Relaxed structures from a DFT study of the gas-phase ligand exchange Al(CH3)2Cl + BH3 → AlH(CH3)Cl + BH2CH3

They can include metastable forms and fragments. Learned potentials proposed many of the starting structures.

The products' complex (1 Al, 1 B, 2 C, 1 Cl and 9 H atoms, singlet), relaxed in ωB97X-D3(BJ):
14
pbc="F F F"
Al -1.03 -0.317 0.178
C 2.069 0.645 1.079
H 1.653 0.519 2.091
H 2.43 1.682 0.993
H 2.954 -0.007 1
C -2.152 -0.672 -1.347
H -3.042 -0.021 -1.34
H -2.514 -1.714 -1.335
H -1.614 -0.507 -2.293
Cl -1.672 -0.502 2.164
B 1.023 0.316 -0.076
H 1.322 0.402 -1.239
H -0.02 1.082 0.057
H 0.594 -0.904 0.067
